Relaxed surfaces of In2Ga13SbO24 (P1)

Miller indices refer to the conventional cell with roughly a = 7.7 Å, b = 7.7 Å, c = 8.6 Å, alpha = 72.7°, beta = 75.0°, gamma = 68.0°. A slab's termination, or an adsorbate's site, needn't be the most stable one. Unless it was free, the lattice is the bulk crystal's, which may come from another functional.

A (110) slab (26 Ga, 4 In, 48 O and 2 Sb atoms), relaxed in r2SCAN with the first 32 atoms held:
80
Lattice="8.6122 0 0 -0.2485 8.6539 0 0 0 24.7752" pbc="T T F"
Ga 6.207 4.136 10.45
Ga 3.908 6.376 10.451
Ga 8.406 2.024 10.637
Ga 1.797 8.494 10.578
Ga 5.153 0.877 11.309
O 3.225 1.107 11.28
Ga 3.022 3.086 11.268
Ga 0.751 5.138 11.34
O 7.42 5.22 11.313
In 7.107 7.311 11.27
O 4.999 7.577 11.335
O 5.119 2.956 11.432
O 2.797 5.178 11.381
O 1.018 3.18 11.458
O 7.217 0.868 11.564
O 0.703 7.29 11.555
O 3.349 3.349 13.211
O 0.768 5.333 13.334
O 5.27 0.964 13.366
O 5.175 5.152 13.432
O 7.199 7.408 13.44
O 7.14 2.877 13.531
Ga 5.263 3.227 13.49
O 2.65 7.44 13.521
Ga 7.233 0.889 13.608
In 3.057 5.398 13.577
Ga 0.648 7.337 13.592
O 0.463 0.543 13.675
Sb 2 1.785 13.987
Ga 8.304 4.104 14.276
Ga 6.177 6.266 14.449
Ga 3.919 8.477 14.375
O 1.172 7.707 7.152
O 7.392 1.137 7.295
O 6.813 4.9 7.348
O 3.144 0.843 7.413
O 0.633 3.118 7.403
O 3.095 5.396 7.445
O 4.883 7.251 7.407
In 0.986 1.056 7.538
O 5.188 3.161 7.497
Ga 7.143 3.011 7.644
Ga 3.012 7.542 7.595
Ga 4.959 5.14 7.668
Sb 8.414 6.195 7.755
Ga 6.07 8.501 8.155
Ga 1.91 4.197 8.275
Ga 4.151 1.977 8.401
O 7.318 7.361 8.988
O 2.981 3.103 9.338
O 0.787 5.292 9.321
O 5.325 0.887 9.353
O 7.321 3.018 9.532
O 2.798 7.432 9.481
O 5.071 5.265 9.567
O 0.83 0.868 9.663
O 0.923 3.015 15.151
O 4.968 7.329 15.333
O 3.076 0.876 15.435
O 7.303 5.173 15.371
O 5.083 3.038 15.531
O 7.26 0.855 15.622
O 0.668 7.289 15.593
O 2.852 5.153 15.737
Ga 6.153 1.956 16.623
Ga 8.169 8.406 16.593
Ga 4.041 4.081 16.677
Ga 1.773 6.3 16.722
Ga 4.99 7.352 17.231
Ga 3.064 0.815 17.311
In 0.822 3.012 17.311
Ga 7.183 5.208 17.253
O 5.215 5.356 17.448
O 6.96 7.197 17.421
O 5.036 0.678 17.479
O 1.058 0.875 17.475
O 7.287 3.216 17.469
O 3.012 7.495 17.512
O 2.956 2.798 17.568
O 0.533 5.143 17.574

A (01-1) slab (39 Ga, 6 In, 72 O and 3 Sb atoms), relaxed in r2SCAN with the first 40 atoms held:
120
Lattice="7.6454 0 0 2.5296 12.1245 0 0 0 28.0398" pbc="T T F"
Sb 4.121 2.121 12.027
Ga 5.044 5.27 12.16
Ga 5.835 8.203 12.213
Ga 6.425 11.308 12.167
O 5.443 3.51 12.625
O 5.061 0.489 12.824
O 6.282 6.503 12.764
O 4.153 8.491 12.822
O 6.875 9.629 12.789
O 8.983 7.552 12.94
O 9.58 10.71 12.937
O 7.823 1.462 13.001
O 8.467 4.636 13.041
O 4.846 11.825 12.977
O 3.473 5.573 13.085
O 2.787 2.635 13.427
Ga 3.152 7.261 13.918
Ga 7.738 6.302 14.049
Ga 8.385 9.302 13.951
In 3.859 10.276 13.96
Ga 6.469 0.174 14.09
In 7.041 3.254 14.066
Ga 1.8 1.198 14.207
Ga 2.452 4.299 14.227
O 2.506 8.882 14.762
O 7.347 7.958 14.986
O 5.992 1.752 15.123
O 6.697 5.057 15.14
O 1.797 5.924 15.147
O 8.071 10.899 15.139
O 3.041 12.072 15.144
O 1.188 2.883 15.239
O 4.543 7.014 15.326
O 3.29 0.804 15.406
O 3.964 3.939 15.426
O 5.319 9.96 15.491
Ga 4.395 2.198 15.922
Ga 5.049 5.34 15.927
Ga 5.784 8.242 15.969
Ga 6.464 11.304 16.013
Sb 8.98 7.634 6.889
O 2.697 8.909 7.538
O 3.596 11.88 7.543
O 1.671 2.886 7.621
O 2.248 6.071 7.673
O 3.692 0.779 8.102
Ga 0.643 1.443 8.092
O 6.528 1.738 8.089
O 4.161 4.05 8.104
Ga 2.422 10.623 8.132
Ga 1.323 4.589 8.237
O 7.232 5.063 8.227
O 5.009 6.799 8.268
O 5.612 9.977 8.299
O 7.728 7.96 8.359
O 8.313 10.939 8.367
Ga 3.276 2.517 8.643
Ga 5.066 11.645 8.942
In 6.008 3.603 9.034
Ga 5.345 0.537 9.057
Ga 3.74 5.662 9.109
In 4.275 8.556 9.088
Ga 6.601 6.615 9.257
Ga 7.176 9.618 9.298
O 1.622 1.176 9.791
O 3.402 10.434 9.841
O 2.294 4.391 9.904
O 4.737 2.186 9.956
O 3.102 7.178 10.229
O 5.245 5.266 10.348
O 6.495 11.331 10.339
O 6.045 8.265 10.378
O 6.675 0.282 10.538
O 7.504 3.221 10.619
O 7.978 6.258 10.573
O 8.617 9.288 10.582
Ga 9.169 7.582 11.046
Ga 7.944 1.505 11.112
Ga 9.656 10.708 11.077
Ga 8.563 4.619 11.169
Sb 9.453 8.969 16.904
Ga 1.783 5.926 17.034
Ga 2.912 12.047 17.021
Ga 1.152 2.863 17.082
O 3.241 10.258 17.412
O 1.662 1.15 17.521
O 2.872 7.37 17.509
O 2.287 4.237 17.553
O 4.382 2.18 17.774
O 4.932 5.355 17.766
O 5.714 8.223 17.823
O 6.389 11.326 17.858
O 7.435 3.105 18.327
O 6.757 0.197 18.375
O 8.154 6.269 18.377
O 8.563 9.277 18.776
In 4.903 9.996 18.828
Ga 3.1 0.923 18.865
Ga 3.688 3.933 18.88
Ga 4.338 6.994 18.879
Ga 5.847 1.881 19.175
In 6.55 4.969 19.166
Ga 7.108 8.068 19.55
Ga 7.706 10.998 19.487
O 2.561 2.584 19.706
O 3.239 5.637 19.728
O 5.231 3.522 19.849
O 3.719 8.567 19.839
O 4.415 11.817 19.767
O 4.657 0.6 19.928
O 5.887 6.765 19.981
Ga 0.838 2.93 20.072
Ga 1.52 6.007 20.084
Ga 2.678 12.114 20.076
O 6.51 9.724 20.165
Ga 2.058 9.029 20.315
O 7.309 1.656 20.604
O 8.143 4.612 20.653
O 8.626 7.61 20.79
O 9.295 10.77 20.755
